Relaxed surfaces of Mn3O4 (I41/amd)

Miller indices refer to the conventional cell with roughly a = 5.8 Å, c = 9.5 Å. A slab's termination, or an adsorbate's site, needn't be the most stable one. Unless it was free, the lattice is the bulk crystal's, which may come from another functional.

A (001) slab (24 Mn and 32 O atoms), relaxed in r2SCAN+U with the first 26 atoms held:
56
Lattice="8.1374 0 0 0 8.2118 0 0 0 23.7583" pbc="T T F"
O 4.178 0.104 9.384
O 5.994 1.923 9.387
O 0.11 4.21 9.384
O 1.925 6.029 9.387
Mn 4.072 2.037 9.468
O 2.144 2.157 9.539
O 3.959 3.976 9.535
Mn 2.038 4.09 9.454
Mn 0.004 6.143 9.468
O 6.213 6.263 9.539
O 8.028 8.082 9.535
Mn 6.107 8.196 9.454
Mn 7.112 3.079 10.646
Mn 3.043 7.185 10.646
Mn 0.004 0.016 11.824
Mn 2.038 2.069 11.838
O 3.959 2.183 11.757
O 2.144 4.002 11.753
Mn 4.072 4.122 11.824
Mn 6.107 6.175 11.838
O 8.028 6.289 11.757
O 6.213 8.108 11.753
O 1.925 0.13 11.904
O 0.11 1.949 11.908
O 5.994 4.236 11.904
O 4.178 6.055 11.908
Mn 6.397 6.462 6.626
O 6.289 4.166 7.01
O 4.141 6.354 7.012
O 6.025 0.162 7.079
O 8.007 2.256 7.102
O 0.155 6.062 7.074
O 2.226 8.068 7.109
Mn 4.095 0.093 7.169
Mn 6.131 2.16 7.171
Mn 0.098 4.127 7.156
O 1.959 4.322 7.247
Mn 2.139 6.19 7.171
O 4.275 1.961 7.25
Mn 1.023 1.038 8.2
Mn 5.002 5.048 8.32
Mn 0.93 5.22 12.973
Mn 5.091 1.012 13.091
O 0.206 0.09 14.042
O 6.028 5.943 14.047
Mn 0.028 1.957 14.126
Mn 6.21 4.073 14.121
Mn 4.169 6.136 14.14
Mn 2.063 8.102 14.122
O 1.956 1.89 14.217
O 6.299 2.193 14.181
O 4.226 4.202 14.222
O 3.941 8.004 14.192
O 0.079 3.907 14.281
O 2.223 6.091 14.282
Mn 2.326 3.806 14.649

A (001) slab with OH added as an adsorbate (1 H, 24 Mn and 33 O atoms, net moment 1 μB), relaxed in r2SCAN+U with the first 15 atoms held:
58
Lattice="8.1374 0 0 0 8.2118 0 0 0 23.7583" pbc="T T F"
Mn 6.397 6.462 6.618
O 6.289 4.166 7.001
O 4.141 6.354 7.003
O 6.025 0.162 7.07
O 8.007 2.256 7.094
Mn 0.098 4.127 7.147
O 0.155 6.062 7.066
O 2.226 8.068 7.1
Mn 4.095 0.093 7.16
O 4.275 1.961 7.241
Mn 6.131 2.16 7.163
O 1.959 4.322 7.238
Mn 2.139 6.19 7.163
Mn 1.023 1.038 8.191
Mn 5.002 5.048 8.311
O 6.258 6.301 9.295
Mn 6.146 0.01 9.446
O 4.225 0.105 9.386
Mn 4.089 2.038 9.444
O 6.021 1.957 9.395
Mn 2.063 4.084 9.357
O 0.135 4.239 9.395
O 1.97 6.032 9.393
Mn 0.044 6.175 9.426
O 2.161 2.169 9.53
O 8.054 8.103 9.473
O 3.957 3.975 9.614
Mn 3.114 7.172 10.63
Mn 7.144 3.104 10.654
O 8.003 6.314 11.599
O 6.215 8.101 11.704
Mn 0.014 0.03 11.779
O 1.953 0.102 11.832
O 0.167 1.95 11.83
Mn 2.083 2.035 11.789
O 3.993 2.148 11.761
Mn 4.13 4.072 11.859
O 4.216 6.005 11.862
Mn 6.126 6.179 11.908
O 6.08 4.208 12.001
O 2.2 3.954 12.081
Mn 0.844 5.326 12.953
Mn 5.096 0.974 13.068
O 0.2 0.062 13.947
O 6.056 5.943 14.012
Mn 0.034 1.948 14.058
O 6.303 2.195 14.082
O 0.058 3.891 14.132
O 4.27 4.186 14.103
Mn 4.181 6.12 14.129
Mn 2.066 8.082 14.095
O 1.948 1.836 14.205
Mn 6.221 4.067 14.201
O 2.237 6.085 14.234
O 3.95 7.984 14.176
Mn 2.341 3.781 14.41
O 6.198 4.096 16.001
H 5.921 3.213 16.28

A (001) slab with OH added as an adsorbate (1 H, 24 Mn and 33 O atoms, net moment 1 μB), relaxed in r2SCAN+U with the first 15 atoms held:
58
Lattice="8.1374 0 0 0 8.2118 0 0 0 23.7583" pbc="T T F"
Mn 6.397 6.462 6.618
O 6.289 4.166 7.001
O 4.141 6.354 7.003
O 6.025 0.162 7.07
O 8.007 2.256 7.094
Mn 0.098 4.127 7.147
O 0.155 6.062 7.066
O 2.226 8.068 7.1
Mn 4.095 0.093 7.16
O 4.275 1.961 7.241
Mn 6.131 2.16 7.163
O 1.959 4.322 7.238
Mn 2.139 6.19 7.163
Mn 1.023 1.038 8.191
Mn 5.002 5.048 8.311
O 6.257 6.3 9.302
Mn 6.146 0.01 9.447
O 4.225 0.104 9.386
Mn 4.089 2.038 9.442
O 6.022 1.956 9.394
Mn 2.063 4.083 9.356
O 0.135 4.238 9.394
O 1.97 6.032 9.392
Mn 0.044 6.174 9.427
O 2.162 2.168 9.529
O 8.054 8.102 9.473
O 3.956 3.974 9.611
Mn 3.114 7.171 10.628
Mn 7.144 3.104 10.652
O 8.004 6.314 11.599
O 6.217 8.102 11.705
Mn 0.015 0.03 11.779
O 1.953 0.101 11.83
O 0.166 1.95 11.829
Mn 2.084 2.035 11.789
O 3.994 2.148 11.761
Mn 4.131 4.072 11.856
O 4.217 6.006 11.861
Mn 6.127 6.179 11.906
O 6.08 4.207 11.999
O 2.201 3.955 12.076
Mn 0.847 5.326 12.952
Mn 5.101 0.981 13.069
O 0.199 0.064 13.951
O 6.054 5.946 14.011
Mn 0.036 1.949 14.054
O 6.304 2.2 14.094
O 0.064 3.892 14.134
O 4.268 4.189 14.1
Mn 4.18 6.125 14.123
Mn 2.067 8.083 14.092
O 1.95 1.835 14.201
Mn 6.218 4.073 14.203
O 2.237 6.093 14.229
O 3.951 7.989 14.17
Mn 2.343 3.779 14.414
O 6.19 4.106 16.002
H 6.017 3.197 16.279

A (001) slab with O added as an adsorbate (24 Mn and 33 O atoms), relaxed in r2SCAN+U with the first 15 atoms held:
57
Lattice="8.1374 0 0 0 8.2118 0 0 0 23.7583" pbc="T T F"
Mn 6.397 6.462 6.618
O 6.289 4.166 7.001
O 4.141 6.354 7.003
O 6.025 0.162 7.07
O 8.007 2.256 7.094
Mn 0.098 4.127 7.147
O 0.155 6.062 7.066
O 2.226 8.068 7.1
Mn 4.095 0.093 7.16
O 4.275 1.961 7.241
Mn 6.131 2.16 7.163
O 1.959 4.322 7.238
Mn 2.139 6.19 7.163
Mn 1.023 1.038 8.191
Mn 5.002 5.048 8.311
Mn 6.129 0.009 9.432
O 4.207 0.092 9.395
O 6.015 1.949 9.37
Mn 4.076 2.028 9.436
Mn 2.055 4.081 9.383
O 0.137 4.244 9.385
O 1.962 6.041 9.399
O 6.258 6.281 9.377
O 2.153 2.153 9.531
Mn 0.053 6.161 9.481
O 8.057 8.092 9.49
O 3.946 3.968 9.582
Mn 7.151 3.102 10.617
Mn 3.042 7.201 10.677
O 6.216 8.148 11.628
Mn 0.016 0.067 11.7
O 4.012 2.154 11.738
O 0.147 1.985 11.847
Mn 2.098 2.041 11.819
Mn 4.115 4.098 11.786
O 6.033 4.267 11.831
Mn 6.124 6.216 11.763
O 8.025 6.362 11.784
O 4.217 6.055 11.851
O 1.916 0.112 11.953
O 2.241 3.935 11.96
Mn 5.182 1.049 13.008
Mn 0.116 6.105 13.888
O 7.776 0.286 13.953
O 6.136 6.043 14.022
Mn 8.081 2.164 14.057
O 6.223 2.321 14.14
Mn 2.178 4.014 14.077
Mn 6.143 4.148 14.077
O 4.23 4.307 14.138
Mn 4.204 6.216 14.066
O 4.055 8.096 14.144
O 1.847 1.915 14.161
O 2.29 6.204 14.247
Mn 2.207 8.167 14.237
O 0.01 4.073 14.27
O 0.465 7.861 14.985

A (001) slab with O added as an adsorbate (24 Mn and 33 O atoms, net moment 2 μB), relaxed in r2SCAN+U with the first 15 atoms held:
57
Lattice="8.1374 0 0 0 8.2118 0 0 0 23.7583" pbc="T T F"
Mn 6.397 6.462 6.618
O 6.289 4.166 7.001
O 4.141 6.354 7.003
O 6.025 0.162 7.07
O 8.007 2.256 7.094
Mn 0.098 4.127 7.147
O 0.155 6.062 7.066
O 2.226 8.068 7.1
Mn 4.095 0.093 7.16
O 4.275 1.961 7.241
Mn 6.131 2.16 7.163
O 1.959 4.322 7.238
Mn 2.139 6.19 7.163
Mn 1.023 1.038 8.191
Mn 5.002 5.048 8.311
Mn 2.059 4.083 9.338
O 6.256 6.305 9.318
Mn 6.144 0.009 9.445
O 4.221 0.1 9.395
O 6.015 1.942 9.379
Mn 4.081 2.034 9.446
O 0.143 4.243 9.371
O 1.973 6.035 9.391
Mn 0.05 6.178 9.438
O 2.151 2.167 9.542
O 8.055 8.106 9.484
O 3.934 3.973 9.594
Mn 7.186 3.061 10.606
Mn 3.106 7.17 10.645
O 8.032 6.297 11.612
O 6.014 4.249 11.672
O 6.237 8.092 11.745
Mn 0.027 0.024 11.807
O 1.958 0.11 11.847
Mn 2.092 2.048 11.82
O 4.001 2.152 11.758
Mn 4.138 4.082 11.832
Mn 6.132 6.147 11.828
O 0.174 1.963 11.874
O 4.214 6.018 11.903
O 2.218 3.952 12.18
Mn 0.782 5.302 13.042
Mn 5.118 1.017 13.067
O 0.213 0.078 13.974
O 6.313 2.327 14.04
O 6.142 5.774 13.971
Mn 0.067 1.971 14.09
Mn 4.198 6.107 14.102
O 3.998 7.978 14.15
Mn 2.095 8.085 14.103
O 1.971 1.82 14.235
O 4.305 4.192 14.246
O 2.264 6.111 14.227
O 0.124 3.89 14.337
Mn 2.368 3.772 14.477
Mn 6.221 4.065 14.569
O 6.206 4.098 16.151

A (001) slab with O2H added as an adsorbate (1 H, 24 Mn and 34 O atoms, net moment 1 μB), relaxed in r2SCAN+U with the first 15 atoms held:
59
Lattice="8.1374 0 0 0 8.2118 0 0 0 23.7583" pbc="T T F"
Mn 6.397 6.462 6.618
O 6.289 4.166 7.001
O 4.141 6.354 7.003
O 6.025 0.162 7.07
O 8.007 2.256 7.094
Mn 0.098 4.127 7.147
O 0.155 6.062 7.066
O 2.226 8.068 7.1
Mn 4.095 0.093 7.16
O 4.275 1.961 7.241
Mn 6.131 2.16 7.163
O 1.959 4.322 7.238
Mn 2.139 6.19 7.163
Mn 1.023 1.038 8.191
Mn 5.002 5.048 8.311
O 6.258 6.299 9.3
Mn 6.147 0.009 9.447
O 4.225 0.104 9.386
Mn 4.09 2.038 9.443
O 6.022 1.955 9.394
Mn 2.062 4.084 9.352
O 0.136 4.238 9.395
O 1.97 6.031 9.393
Mn 0.044 6.175 9.431
O 2.161 2.169 9.531
O 8.055 8.102 9.473
O 3.955 3.975 9.613
Mn 3.111 7.174 10.629
Mn 7.15 3.095 10.653
O 8.007 6.316 11.605
O 6.218 8.101 11.698
Mn 0.016 0.034 11.789
O 1.955 0.1 11.84
O 0.175 1.95 11.832
Mn 2.083 2.033 11.789
O 3.993 2.151 11.758
Mn 4.131 4.074 11.85
O 4.215 6.007 11.86
Mn 6.128 6.182 11.902
O 6.079 4.213 11.981
O 2.205 3.952 12.103
Mn 0.845 5.33 12.966
Mn 5.089 0.967 13.058
O 0.201 0.055 13.96
O 6.312 2.194 14.009
O 6.059 5.943 14.006
Mn 0.031 1.941 14.098
O 4.292 4.194 14.116
Mn 4.184 6.124 14.117
Mn 2.066 8.079 14.102
O 1.945 1.828 14.23
O 0.052 3.904 14.153
Mn 6.232 4.052 14.163
O 2.239 6.082 14.244
O 3.949 7.985 14.169
Mn 2.374 3.76 14.394
O 6.156 4.053 16.008
O 7.118 3.208 16.61
H 7.81 3.849 16.83

A (001) slab with O2H added as an adsorbate (1 H, 24 Mn and 34 O atoms, net moment 1 μB), relaxed in r2SCAN+U with the first 15 atoms held:
59
Lattice="8.1374 0 0 0 8.2118 0 0 0 23.7583" pbc="T T F"
Mn 6.397 6.462 6.618
O 6.289 4.166 7.001
O 4.141 6.354 7.003
O 6.025 0.162 7.07
O 8.007 2.256 7.094
Mn 0.098 4.127 7.147
O 0.155 6.062 7.066
O 2.226 8.068 7.1
Mn 4.095 0.093 7.16
O 4.275 1.961 7.241
Mn 6.131 2.16 7.163
O 1.959 4.322 7.238
Mn 2.139 6.19 7.163
Mn 1.023 1.038 8.191
Mn 5.002 5.048 8.311
O 6.257 6.298 9.307
Mn 6.147 0.008 9.446
O 4.225 0.105 9.386
Mn 4.087 2.038 9.441
O 6.02 1.954 9.393
Mn 2.06 4.084 9.358
O 0.134 4.239 9.393
O 1.969 6.032 9.392
Mn 0.045 6.174 9.433
O 2.158 2.168 9.53
O 8.055 8.102 9.477
O 3.954 3.974 9.607
Mn 7.147 3.098 10.647
Mn 3.105 7.179 10.628
O 8.014 6.309 11.613
O 6.224 8.099 11.701
Mn 0.019 0.029 11.789
O 1.955 0.108 11.843
O 0.162 1.953 11.843
Mn 2.079 2.044 11.798
O 3.988 2.154 11.756
Mn 4.122 4.081 11.844
O 4.219 6.018 11.854
Mn 6.132 6.176 11.897
O 6.072 4.208 11.975
O 2.193 3.959 12.072
Mn 5.093 0.973 13.041
Mn 0.844 5.303 12.976
O 0.202 0.067 13.964
O 6.057 5.941 14.009
Mn 0.028 1.952 14.072
O 6.29 2.173 14.096
O 4.271 4.208 14.065
Mn 4.18 6.137 14.107
Mn 2.067 8.09 14.104
O 1.942 1.843 14.219
O 0.034 3.896 14.179
Mn 6.193 4.062 14.184
O 2.239 6.097 14.237
O 3.954 8.001 14.177
Mn 2.373 3.768 14.479
O 6.128 4.021 16.026
H 5.485 2.268 16.167
O 5.136 3.124 16.476

A (001) slab with O2H added as an adsorbate (1 H, 24 Mn and 34 O atoms, net moment 1 μB), relaxed in r2SCAN+U with the first 15 atoms held:
59
Lattice="8.1374 0 0 0 8.2118 0 0 0 23.7583" pbc="T T F"
Mn 6.397 6.462 6.618
O 6.289 4.166 7.001
O 4.141 6.354 7.003
O 6.025 0.162 7.07
O 8.007 2.256 7.094
Mn 0.098 4.127 7.147
O 0.155 6.062 7.066
O 2.226 8.068 7.1
Mn 4.095 0.093 7.16
O 4.275 1.961 7.241
Mn 6.131 2.16 7.163
O 1.959 4.322 7.238
Mn 2.139 6.19 7.163
Mn 1.023 1.038 8.191
Mn 5.002 5.048 8.311
O 6.255 6.3 9.306
Mn 6.146 0.01 9.447
O 4.225 0.105 9.386
Mn 4.088 2.038 9.443
O 6.021 1.955 9.392
Mn 2.063 4.082 9.357
O 0.136 4.239 9.394
O 1.969 6.032 9.393
Mn 0.044 6.175 9.428
O 2.161 2.166 9.531
O 8.053 8.103 9.472
O 3.956 3.973 9.609
Mn 7.148 3.099 10.648
Mn 3.109 7.176 10.628
O 8.002 6.316 11.601
O 6.215 8.108 11.707
Mn 0.012 0.032 11.786
O 1.949 0.099 11.84
O 0.167 1.948 11.832
Mn 2.086 2.033 11.798
O 3.996 2.147 11.765
Mn 4.132 4.071 11.854
O 4.211 6.008 11.86
Mn 6.124 6.185 11.891
O 6.073 4.218 11.971
O 2.209 3.951 12.066
Mn 0.873 5.313 12.925
Mn 5.102 0.986 13.081
O 0.191 0.061 13.971
O 6.057 5.979 14.007
Mn 0.029 1.949 14.068
O 6.302 2.211 14.094
O 0.06 3.891 14.104
O 4.283 4.195 14.121
Mn 4.171 6.126 14.107
Mn 2.06 8.084 14.101
O 1.945 1.837 14.202
Mn 6.246 4.08 14.177
O 2.233 6.09 14.225
O 3.943 7.988 14.167
Mn 2.356 3.776 14.445
H 6.865 6.027 15.885
O 6.266 4.258 16.005
O 7.191 5.25 16.383

A (001) slab with OH added as an adsorbate (1 H, 24 Mn and 33 O atoms, net moment 1 μB), relaxed in r2SCAN+U with the first 15 atoms held:
58
Lattice="8.1374 0 0 0 8.2118 0 0 0 23.7583" pbc="T T F"
Mn 6.397 6.462 6.618
O 6.289 4.166 7.001
O 4.141 6.354 7.003
O 6.025 0.162 7.07
O 8.007 2.256 7.094
Mn 0.098 4.127 7.147
O 0.155 6.062 7.066
O 2.226 8.068 7.1
Mn 4.095 0.093 7.16
O 4.275 1.961 7.241
Mn 6.131 2.16 7.163
O 1.959 4.322 7.238
Mn 2.139 6.19 7.163
Mn 1.023 1.038 8.191
Mn 5.002 5.048 8.311
O 6.259 6.305 9.301
Mn 6.145 0.009 9.45
O 4.217 0.099 9.4
O 6.015 1.947 9.381
Mn 4.081 2.029 9.439
Mn 2.058 4.079 9.36
O 0.14 4.243 9.381
O 1.972 6.038 9.402
Mn 0.048 6.181 9.427
O 2.155 2.155 9.543
O 8.06 8.108 9.484
O 3.945 3.967 9.594
Mn 7.171 3.072 10.614
Mn 3.075 7.203 10.662
O 8 6.319 11.597
O 6.227 8.12 11.704
Mn 0.016 0.028 11.819
O 0.17 1.951 11.848
Mn 2.095 2.029 11.838
O 4.002 2.161 11.767
Mn 4.124 4.086 11.803
O 6.044 4.231 11.834
O 4.207 6.013 11.838
Mn 6.115 6.188 11.857
O 1.968 0.076 11.987
O 2.202 3.958 12.055
Mn 0.827 5.281 12.924
Mn 5.133 1.017 13.074
O 0.203 0.08 13.971
O 6.053 5.97 13.989
O 1.965 1.859 14.092
Mn 0.043 1.966 14.089
Mn 6.23 4.087 14.11
O 2.223 6.138 14.103
Mn 4.167 6.156 14.077
O 3.931 8.015 14.07
O 6.321 2.204 14.156
O 0.087 3.911 14.237
O 4.279 4.23 14.209
Mn 2.058 8.109 14.174
Mn 2.359 3.784 14.429
O 1.992 8.1 15.976
H 1.101 7.802 16.204

A (001) slab with O added as an adsorbate (24 Mn and 33 O atoms, net moment 4 μB), relaxed in r2SCAN+U with the first 15 atoms held:
57
Lattice="8.1374 0 0 0 8.2118 0 0 0 23.7583" pbc="T T F"
Mn 6.397 6.462 6.618
O 6.289 4.166 7.001
O 4.141 6.354 7.003
O 6.025 0.162 7.07
O 8.007 2.256 7.094
Mn 0.098 4.127 7.147
O 0.155 6.062 7.066
O 2.226 8.068 7.1
Mn 4.095 0.093 7.16
O 4.275 1.961 7.241
Mn 6.131 2.16 7.163
O 1.959 4.322 7.238
Mn 2.139 6.19 7.163
Mn 1.023 1.038 8.191
Mn 5.002 5.048 8.311
Mn 2.06 4.083 9.335
O 6.252 6.297 9.321
Mn 6.144 0.008 9.448
O 4.229 0.103 9.383
O 6.019 1.949 9.389
Mn 4.084 2.038 9.444
O 0.136 4.235 9.385
O 1.967 6.027 9.384
Mn 0.043 6.169 9.439
O 2.158 2.182 9.519
O 8.047 8.099 9.478
O 3.946 3.981 9.613
Mn 7.177 3.069 10.635
Mn 3.121 7.158 10.618
O 8.028 6.288 11.618
O 1.944 0.135 11.665
Mn 0.062 0.017 11.771
Mn 2.092 2.016 11.825
O 4.009 2.16 11.76
Mn 4.118 4.084 11.833
O 6.248 8.101 11.751
O 0.167 1.943 11.887
O 6.04 4.221 11.852
O 4.211 6.014 11.89
Mn 6.136 6.177 11.879
O 2.215 3.946 12.215
Mn 5.097 1.003 13.074
Mn 0.82 5.4 13.093
O 6.073 5.941 14.013
O 0.384 8.202 13.968
Mn 0.083 1.901 14.08
O 6.347 2.148 14.141
Mn 6.25 4.045 14.119
Mn 4.176 6.145 14.103
O 3.865 8.026 14.12
O 2.004 1.769 14.211
O 4.303 4.22 14.249
O 0.103 3.86 14.253
O 2.248 6.189 14.276
Mn 2.386 3.715 14.413
Mn 2.093 8.101 14.67
O 2.023 8.111 16.198

A (001) slab with O added as an adsorbate (24 Mn and 33 O atoms, net moment 2 μB), relaxed in r2SCAN+U with the first 15 atoms held:
57
Lattice="8.1374 0 0 0 8.2118 0 0 0 23.7583" pbc="T T F"
Mn 6.397 6.462 6.618
O 6.289 4.166 7.001
O 4.141 6.354 7.003
O 6.025 0.162 7.07
O 8.007 2.256 7.094
Mn 0.098 4.127 7.147
O 0.155 6.062 7.066
O 2.226 8.068 7.1
Mn 4.095 0.093 7.16
O 4.275 1.961 7.241
Mn 6.131 2.16 7.163
O 1.959 4.322 7.238
Mn 2.139 6.19 7.163
Mn 1.023 1.038 8.191
Mn 5.002 5.048 8.311
Mn 2.06 4.082 9.341
O 6.255 6.3 9.313
Mn 6.144 0.009 9.447
O 4.227 0.103 9.385
O 6.018 1.948 9.39
Mn 4.082 2.037 9.446
O 0.137 4.236 9.383
O 1.968 6.029 9.387
Mn 0.044 6.17 9.435
O 2.156 2.178 9.524
O 8.051 8.102 9.48
O 3.945 3.977 9.608
Mn 7.178 3.07 10.632
Mn 3.11 7.169 10.626
O 8.024 6.296 11.615
O 1.945 0.131 11.716
O 6.244 8.105 11.739
Mn 0.054 0.025 11.76
Mn 2.091 2.026 11.844
O 4.005 2.16 11.763
Mn 4.118 4.083 11.829
O 6.04 4.226 11.842
O 0.165 1.95 11.893
O 4.207 6.011 11.88
Mn 6.132 6.179 11.876
O 2.212 3.95 12.181
Mn 0.844 5.367 13.043
Mn 5.109 1.01 13.062
O 0.372 0.005 13.962
O 6.06 5.955 14.004
O 3.834 8.011 14.047
Mn 0.074 1.937 14.093
O 6.341 2.156 14.145
Mn 6.247 4.055 14.122
Mn 4.171 6.12 14.102
O 1.984 1.825 14.227
O 0.084 3.88 14.246
O 4.308 4.207 14.238
O 2.251 6.089 14.314
Mn 2.372 3.771 14.471
Mn 2.082 8.1 14.538
O 2.042 8.125 16.121

A (001) slab with O2H added as an adsorbate (1 H, 24 Mn and 34 O atoms, net moment 1 μB), relaxed in r2SCAN+U with the first 15 atoms held:
59
Lattice="8.1374 0 0 0 8.2118 0 0 0 23.7583" pbc="T T F"
Mn 6.397 6.462 6.618
O 6.289 4.166 7.001
O 4.141 6.354 7.003
O 6.025 0.162 7.07
O 8.007 2.256 7.094
Mn 0.098 4.127 7.147
O 0.155 6.062 7.066
O 2.226 8.068 7.1
Mn 4.095 0.093 7.16
O 4.275 1.961 7.241
Mn 6.131 2.16 7.163
O 1.959 4.322 7.238
Mn 2.139 6.19 7.163
Mn 1.023 1.038 8.191
Mn 5.002 5.048 8.311
O 6.262 6.305 9.294
Mn 6.146 0.009 9.447
O 4.218 0.099 9.399
O 6.016 1.947 9.381
Mn 4.081 2.03 9.442
Mn 2.059 4.08 9.356
O 0.14 4.243 9.38
O 1.973 6.037 9.4
Mn 0.05 6.181 9.427
O 2.154 2.159 9.544
O 8.061 8.108 9.484
O 3.944 3.968 9.595
Mn 7.174 3.071 10.615
Mn 3.08 7.198 10.658
O 8.004 6.316 11.596
O 6.23 8.115 11.698
Mn 0.017 0.026 11.821
Mn 2.092 2.03 11.843
O 4 2.163 11.76
Mn 4.122 4.086 11.806
O 6.043 4.226 11.832
O 4.212 6.009 11.834
O 0.169 1.95 11.852
Mn 6.118 6.182 11.856
O 1.97 0.08 11.973
O 2.2 3.953 12.086
Mn 0.802 5.283 12.95
Mn 5.141 1.019 13.054
O 0.215 0.071 13.968
O 6.061 5.959 13.989
O 1.967 1.841 14.122
Mn 0.046 1.949 14.104
Mn 6.234 4.074 14.12
O 2.231 6.141 14.083
Mn 4.177 6.143 14.09
O 3.948 8.015 14.059
O 6.319 2.19 14.165
O 0.09 3.895 14.249
O 4.286 4.218 14.213
Mn 2.071 8.085 14.151
Mn 2.359 3.778 14.421
O 2.016 8.077 15.997
O 3.061 7.313 16.568
H 3.789 7.954 16.594

A (001) slab with O2H added as an adsorbate (1 H, 24 Mn and 34 O atoms, net moment 1 μB), relaxed in r2SCAN+U with the first 15 atoms held:
59
Lattice="8.1374 0 0 0 8.2118 0 0 0 23.7583" pbc="T T F"
Mn 6.397 6.462 6.618
O 6.289 4.166 7.001
O 4.141 6.354 7.003
O 6.025 0.162 7.07
O 8.007 2.256 7.094
Mn 0.098 4.127 7.147
O 0.155 6.062 7.066
O 2.226 8.068 7.1
Mn 4.095 0.093 7.16
O 4.275 1.961 7.241
Mn 6.131 2.16 7.163
O 1.959 4.322 7.238
Mn 2.139 6.19 7.163
Mn 1.023 1.038 8.191
Mn 5.002 5.048 8.311
O 6.261 6.304 9.298
Mn 6.146 0.008 9.447
O 4.218 0.099 9.399
O 6.016 1.947 9.381
Mn 4.081 2.029 9.441
Mn 2.059 4.079 9.355
O 0.141 4.242 9.381
O 1.973 6.037 9.401
Mn 0.05 6.181 9.427
O 2.154 2.157 9.544
O 8.061 8.107 9.483
O 3.944 3.967 9.594
Mn 7.174 3.07 10.615
Mn 3.081 7.197 10.66
O 8.003 6.316 11.596
O 6.231 8.115 11.697
Mn 0.018 0.026 11.821
Mn 2.093 2.03 11.841
O 4 2.164 11.759
Mn 4.123 4.088 11.805
O 6.044 4.226 11.834
O 4.214 6.008 11.831
O 0.17 1.949 11.854
Mn 6.118 6.182 11.855
O 1.971 0.079 11.976
O 2.2 3.951 12.081
Mn 0.799 5.276 12.943
Mn 5.146 1.025 13.048
O 0.217 0.071 13.97
O 6.061 5.958 13.992
O 3.954 8.015 14.044
O 1.968 1.839 14.128
Mn 0.048 1.948 14.105
Mn 6.234 4.074 14.121
O 2.23 6.137 14.063
Mn 4.177 6.143 14.098
Mn 2.075 8.078 14.136
O 6.321 2.19 14.168
O 4.284 4.218 14.217
O 0.09 3.895 14.251
Mn 2.358 3.779 14.416
O 2.051 8.021 15.981
O 3.116 7.252 16.516
H 3.839 7.9 16.52

A (001) slab (24 Mn and 32 O atoms), relaxed in r2SCAN+U with the first 15 atoms held:
56
Lattice="8.1374 0 0 0 8.2118 0 0 0 23.7583" pbc="T T F"
Mn 6.397 6.462 6.618
O 6.289 4.166 7.001
O 4.141 6.354 7.003
O 6.025 0.162 7.07
O 8.007 2.256 7.094
Mn 0.098 4.127 7.147
O 0.155 6.062 7.066
O 2.226 8.068 7.1
Mn 4.095 0.093 7.16
O 4.275 1.961 7.241
Mn 6.131 2.16 7.163
O 1.959 4.322 7.238
Mn 2.139 6.19 7.163
Mn 1.023 1.038 8.191
Mn 5.002 5.048 8.311
Mn 2.059 4.083 9.345
O 6.256 6.301 9.308
Mn 6.145 0.008 9.447
O 4.222 0.103 9.389
O 6.017 1.949 9.382
Mn 4.084 2.035 9.448
O 0.139 4.24 9.382
O 1.971 6.032 9.391
Mn 0.046 6.176 9.437
O 2.156 2.168 9.539
O 8.055 8.103 9.479
O 3.945 3.974 9.605
Mn 7.174 3.073 10.623
Mn 3.106 7.173 10.635
O 8.018 6.308 11.614
O 6.231 8.111 11.712
Mn 0.024 0.032 11.797
O 1.959 0.108 11.84
Mn 2.09 2.043 11.817
O 4.002 2.16 11.774
Mn 4.125 4.085 11.829
O 6.043 4.227 11.837
O 0.172 1.959 11.865
O 4.21 6.014 11.877
Mn 6.126 6.181 11.875
O 2.208 3.959 12.146
Mn 0.812 5.338 13.029
Mn 5.126 0.993 13.089
O 0.227 0.046 13.974
O 6.089 5.937 14.009
Mn 0.065 1.927 14.11
Mn 6.258 4.047 14.121
Mn 4.21 6.117 14.128
Mn 2.099 8.072 14.102
O 1.979 1.815 14.221
O 6.338 2.168 14.162
O 4.318 4.195 14.231
O 2.259 6.097 14.249
O 3.98 7.982 14.174
O 0.095 3.882 14.26
Mn 2.385 3.76 14.41
